Relaxed structures: R-3m RbHoO2(0001) on Fm-3m K2O(111)

12 cells of RbHoO2(0001) on 7 of K2O(111), with [1-100] along [2-31]; the film is strained by −0.8% and −0.8% in the plane and +0.4% along its normal. The learned potential PET-MAD placed the film on the substrate, for up to three pairs of terminations. DFT then relaxed up to 6 Å on each side of the interface, with the rest of the substrate held and the rest of the film rigid, and the same atoms of each slab alone.

The interface (36 Ho, 70 K, 107 O and 36 Rb atoms), relaxed in r2SCAN+rVV10:
249
Lattice="-2.2385 11.6317 0 -8.9541 -7.7545 0 0 0 50.4" pbc="T T F"
K -8.953 -2.593 6.697
K -4.475 -2.593 6.697
K -6.714 1.284 6.697
K -2.237 1.284 6.697
K -8.953 5.161 6.697
K -4.475 5.161 6.697
K -2.237 9.038 6.697
O -8.954 -5.176 7.744
O -6.715 -1.298 7.744
O -2.238 -1.298 7.744
O -8.954 2.579 7.744
O -4.477 2.579 7.744
O -6.715 6.456 7.744
O -2.238 6.456 7.744
K -6.713 -3.881 8.651
K -8.951 -0.004 8.651
K -4.474 -0.004 8.651
K -11.19 3.873 8.651
K -6.713 3.873 8.651
K -2.235 3.873 8.651
K -4.474 7.75 8.651
K -8.957 -5.173 10.476
K -6.718 -1.296 10.476
K -2.241 -1.296 10.476
K -8.957 2.581 10.476
K -4.479 2.581 10.476
K -6.718 6.459 10.476
K -2.241 6.459 10.476
O -6.713 -3.88 11.39
O -8.951 -0.002 11.39
O -4.474 -0.002 11.39
O -11.19 3.875 11.39
O -6.713 3.875 11.39
O -2.236 3.875 11.39
O -4.474 7.752 11.39
K -8.954 -2.585 12.286
K -4.477 -2.585 12.286
K -6.716 1.292 12.286
K -2.239 1.292 12.286
K -8.954 5.17 12.286
K -4.477 5.17 12.286
K -2.239 9.047 12.286
K -6.716 -3.877 14.114
K -8.954 0 14.114
K -4.477 0 14.114
K 0 0 14.114
K -6.716 3.877 14.114
K -2.239 3.877 14.114
K -4.477 7.755 14.114
O -8.954 -2.585 15.027
O -4.477 -2.585 15.027
O -6.716 1.292 15.027
O -2.239 1.292 15.027
O -8.954 5.17 15.027
O -4.477 5.17 15.027
O -2.239 9.047 15.027
K -8.954 -5.17 15.941
K -6.716 -1.292 15.941
K -2.239 -1.292 15.941
K -8.954 2.585 15.941
K -4.477 2.585 15.941
K -6.716 6.462 15.941
K -2.239 6.462 15.941
K -8.954 -2.585 17.769
K -4.477 -2.585 17.769
K -6.716 1.292 17.769
K -2.239 1.292 17.769
K -8.954 5.17 17.769
K -4.477 5.17 17.769
K -2.239 9.047 17.769
O -2.235 6.488 18.63
O -8.966 -5.165 18.667
O -2.23 -1.303 18.713
O -4.455 2.522 18.653
O -8.96 2.618 18.699
O -6.729 6.473 18.698
O -6.732 -1.299 18.869
K -8.947 -7.722 19.566
K -6.75 -4.001 19.576
K -4.403 -0.007 19.556
K -9.112 0.095 19.601
K -6.616 3.801 19.554
K -2.239 4.017 19.595
K -4.495 7.699 19.676
K -9.037 -5.316 21.502
K -4.916 -2.458 21.484
K -8.624 -2.261 21.474
K -2.042 -1.172 21.505
K -4.061 2.53 21.477
K -9.066 2.788 21.524
K -6.83 6.062 21.546
K -6.655 0.787 21.564
O -6.416 3.454 22.147
K -2.629 6.731 22.084
O -2.038 4.098 22.232
O -6.851 -4.06 22.338
O -9.079 0.178 22.313
O -4.318 -0.107 22.378
O -5.026 7.865 22.357
O -8.949 -7.622 22.553
K -7.447 -5.931 24.349
Rb -4.016 4.056 24.287
Rb -1.951 9.747 24.251
Rb -2.966 -1.955 24.428
K -1.739 1.17 24.383
Rb -9.653 -3.192 24.483
Rb -6.282 -2.583 24.486
Rb -7.495 3.163 24.51
K -6.08 6.572 24.565
K -5.13 0.676 24.657
K -8.58 -0.067 24.765
O -9.25 -5.202 26.397
O -5.878 -4.542 26.423
O -1.432 -0.686 26.434
O -3.655 1.91 26.415
O -5.899 4.511 26.424
O -8.123 -1.953 26.502
O -4.792 -1.304 26.493
O -7.02 1.247 26.48
O -9.254 3.839 26.469
O -2.526 5.127 26.494
O -4.816 7.745 26.502
O -10.331 0.614 26.558
Ho -8.88 -7.15 27.557
Ho -7.764 -3.92 27.605
Ho -4.404 -3.256 27.649
Ho -10.019 -1.327 27.644
Ho -3.272 -0.026 27.618
Ho -5.514 2.574 27.612
Ho -2.165 3.193 27.59
Ho -7.762 5.153 27.595
Ho -4.391 5.798 27.588
Ho -3.285 9.008 27.592
Ho -6.642 -0.672 27.674
Ho -8.89 1.922 27.667
O -7.391 -5.846 28.722
O -9.618 -3.288 28.749
O -1.786 1.263 28.73
O -4.03 3.844 28.734
O -6.282 -2.628 28.771
O -2.911 -1.954 28.761
O -8.501 -0.027 28.801
O -5.137 0.641 28.759
O -10.76 2.573 28.755
O -7.366 3.221 28.751
O -6.276 6.428 28.752
O -2.925 7.077 28.761
Rb -9.256 -5.198 30.865
Rb -5.898 -4.552 30.865
Rb -8.137 -1.967 30.865
Rb -4.779 -1.321 30.865
Rb -1.421 -0.675 30.865
Rb -10.375 0.618 30.865
Rb -7.017 1.264 30.865
Rb -3.66 1.91 30.865
Rb -9.256 3.849 30.865
Rb -5.898 4.495 30.865
Rb -2.54 5.141 30.865
Rb -4.779 7.726 30.865
O -8.883 -7.136 32.968
O -7.763 -3.905 32.968
O -4.406 -3.259 32.968
O -10.002 -1.32 32.968
O -6.644 -0.674 32.968
O -3.286 -0.028 32.968
O -8.883 1.911 32.968
O -5.525 2.557 32.968
O -2.167 3.203 32.968
O -7.763 5.142 32.968
O -4.406 5.788 32.968
O -3.286 9.019 32.968
Ho -7.39 -5.844 34.115
Ho -9.629 -3.259 34.115
Ho -6.271 -2.613 34.115
Ho -2.913 -1.967 34.115
Ho -8.51 -0.028 34.115
Ho -5.152 0.618 34.115
Ho -1.794 1.264 34.115
Ho -10.748 2.557 34.115
Ho -7.39 3.203 34.115
Ho -4.032 3.849 34.115
Ho -6.271 6.434 34.115
Ho -2.913 7.08 34.115
O -9.256 -5.198 35.263
O -5.898 -4.552 35.263
O -8.137 -1.967 35.263
O -4.779 -1.321 35.263
O -1.421 -0.675 35.263
O -10.375 0.618 35.263
O -7.018 1.264 35.263
O -3.66 1.91 35.263
O -9.256 3.849 35.263
O -5.898 4.495 35.263
O -2.54 5.141 35.263
O -4.779 7.726 35.263
Rb -8.883 -7.137 37.365
Rb -7.764 -3.906 37.365
Rb -4.406 -3.259 37.365
Rb -10.002 -1.321 37.365
Rb -6.644 -0.674 37.365
Rb -3.286 -0.028 37.365
Rb -8.883 1.91 37.365
Rb -5.525 2.557 37.365
Rb -2.167 3.203 37.365
Rb -7.763 5.141 37.365
Rb -4.406 5.787 37.365
Rb -3.286 9.018 37.365
O -9.629 -3.29 39.417
O -6.271 -2.644 39.417
O -2.914 -1.998 39.417
O -10.748 2.526 39.417
O -7.391 3.172 39.417
O -4.033 3.818 39.417
O -7.403 -5.807 39.468
O -8.522 0.009 39.468
O -5.164 0.655 39.468
O -1.806 1.301 39.468
O -6.284 6.471 39.468
O -2.926 7.117 39.468
Ho -8.143 -1.957 40.554
Ho -4.786 -1.31 40.554
Ho -1.428 -0.664 40.554
Ho -9.263 3.859 40.554
Ho -5.905 4.505 40.554
Ho -2.547 5.152 40.554
Ho -9.258 -5.21 40.702
Ho -5.9 -4.564 40.702
Ho -10.377 0.605 40.702
Ho -7.02 1.252 40.702
Ho -3.662 1.898 40.702
Ho -4.781 7.714 40.702
O -8.879 -7.188 41.705
O -9.998 -1.372 41.705
O -6.64 -0.726 41.705
O -3.282 -0.079 41.705
O -7.76 5.09 41.705
O -4.402 5.736 41.705
O -7.781 -3.837 41.809
O -4.423 -3.191 41.809
O -8.9 1.979 41.809
O -5.543 2.625 41.809
O -2.185 3.271 41.809
O -3.304 9.087 41.809
Rb -9.658 -3.119 43.656
Rb -6.3 -2.473 43.656
Rb -2.942 -1.826 43.656
Rb -10.777 2.697 43.656
Rb -7.419 3.343 43.656
Rb -4.062 3.99 43.656

The strained slab of R-3m RbHoO2(0001) alone (36 Ho, 72 O and 36 Rb atoms), relaxed in r2SCAN+rVV10:
144
Lattice="-2.2385 11.6317 0 -8.9541 -7.7545 0 0 0 33.6" pbc="T T F"
Rb -9.603 -3.392 7.349
Rb -6.245 -2.746 7.349
Rb -2.887 -2.099 7.349
Rb -10.722 2.424 7.349
Rb -7.364 3.07 7.349
Rb -4.006 3.716 7.349
O -8.122 -2.039 9.118
O -4.764 -1.393 9.118
O -1.407 -0.746 9.118
O -9.241 3.777 9.118
O -5.884 4.423 9.118
O -2.526 5.069 9.118
O -9.266 -5.14 9.23
O -5.909 -4.494 9.23
O -10.386 0.676 9.23
O -7.028 1.322 9.23
O -3.67 1.968 9.23
O -4.789 7.784 9.23
Ho -8.886 -7.117 10.23
Ho -10.005 -1.301 10.23
Ho -6.647 -0.655 10.23
Ho -3.29 -0.009 10.23
Ho -7.767 5.161 10.23
Ho -4.409 5.807 10.23
Ho -7.761 -3.914 10.38
Ho -4.403 -3.268 10.38
Ho -8.88 1.901 10.38
Ho -5.523 2.548 10.38
Ho -2.165 3.194 10.38
Ho -3.284 9.01 10.38
O -7.383 -5.881 11.424
O -8.502 -0.066 11.424
O -5.144 0.58 11.424
O -1.786 1.227 11.424
O -6.263 6.396 11.424
O -2.906 7.043 11.424
O -9.635 -3.223 11.48
O -6.278 -2.576 11.48
O -2.92 -1.93 11.48
O -10.755 2.593 11.48
O -7.397 3.24 11.48
O -4.039 3.886 11.48
Rb -9.255 -5.194 13.551
Rb -5.898 -4.548 13.551
Rb -8.136 -1.963 13.551
Rb -4.779 -1.317 13.551
Rb -1.421 -0.671 13.551
Rb -10.375 0.622 13.551
Rb -7.017 1.268 13.551
Rb -3.659 1.914 13.551
Rb -9.255 3.853 13.551
Rb -5.898 4.499 13.551
Rb -2.54 5.145 13.551
Rb -4.779 7.73 13.551
O -8.882 -7.133 15.653
O -7.763 -3.902 15.653
O -4.405 -3.255 15.653
O -10.002 -1.317 15.653
O -6.644 -0.671 15.653
O -3.286 -0.024 15.653
O -8.882 1.914 15.653
O -5.525 2.56 15.653
O -2.167 3.207 15.653
O -7.763 5.145 15.653
O -4.405 5.792 15.653
O -3.286 9.023 15.653
Ho -7.39 -5.84 16.801
Ho -9.629 -3.256 16.801
Ho -6.271 -2.609 16.801
Ho -2.913 -1.963 16.801
Ho -8.509 -0.025 16.801
Ho -5.152 0.622 16.801
Ho -1.794 1.268 16.801
Ho -10.748 2.56 16.801
Ho -7.39 3.206 16.801
Ho -4.032 3.853 16.801
Ho -6.271 6.437 16.801
Ho -2.913 7.084 16.801
O -9.256 -5.194 17.948
O -5.898 -4.548 17.948
O -8.136 -1.963 17.948
O -4.779 -1.317 17.948
O -1.421 -0.671 17.948
O -10.375 0.621 17.948
O -7.017 1.268 17.948
O -3.659 1.914 17.948
O -9.256 3.852 17.948
O -5.898 4.499 17.948
O -2.54 5.145 17.948
O -4.779 7.73 17.948
Rb -8.882 -7.133 20.05
Rb -7.763 -3.902 20.05
Rb -4.405 -3.256 20.05
Rb -10.002 -1.317 20.05
Rb -6.644 -0.671 20.05
Rb -3.286 -0.025 20.05
Rb -8.882 1.914 20.05
Rb -5.525 2.56 20.05
Rb -2.167 3.206 20.05
Rb -7.763 5.145 20.05
Rb -4.405 5.791 20.05
Rb -3.286 9.022 20.05
O -9.629 -3.287 22.102
O -6.271 -2.64 22.102
O -2.913 -1.994 22.102
O -10.748 2.529 22.102
O -7.39 3.176 22.102
O -4.033 3.822 22.102
O -7.402 -5.804 22.153
O -8.522 0.012 22.153
O -5.164 0.659 22.153
O -1.806 1.305 22.153
O -6.283 6.474 22.153
O -2.925 7.12 22.153
Ho -8.143 -1.953 23.239
Ho -4.785 -1.307 23.239
Ho -1.428 -0.66 23.239
Ho -9.262 3.863 23.239
Ho -5.905 4.509 23.239
Ho -2.547 5.155 23.239
Ho -9.258 -5.207 23.387
Ho -5.9 -4.56 23.387
Ho -10.377 0.609 23.387
Ho -7.019 1.255 23.387
Ho -3.661 1.902 23.387
Ho -4.781 7.717 23.387
O -8.878 -7.184 24.39
O -9.998 -1.368 24.39
O -6.64 -0.722 24.39
O -3.282 -0.076 24.39
O -7.759 5.094 24.39
O -4.401 5.74 24.39
O -7.781 -3.833 24.494
O -4.423 -3.187 24.494
O -8.9 1.983 24.494
O -5.542 2.629 24.494
O -2.185 3.275 24.494
O -3.304 9.091 24.494
Rb -9.658 -3.115 26.341
Rb -6.3 -2.469 26.341
Rb -2.942 -1.823 26.341
Rb -10.777 2.701 26.341
Rb -7.419 3.347 26.341
Rb -4.061 3.993 26.341
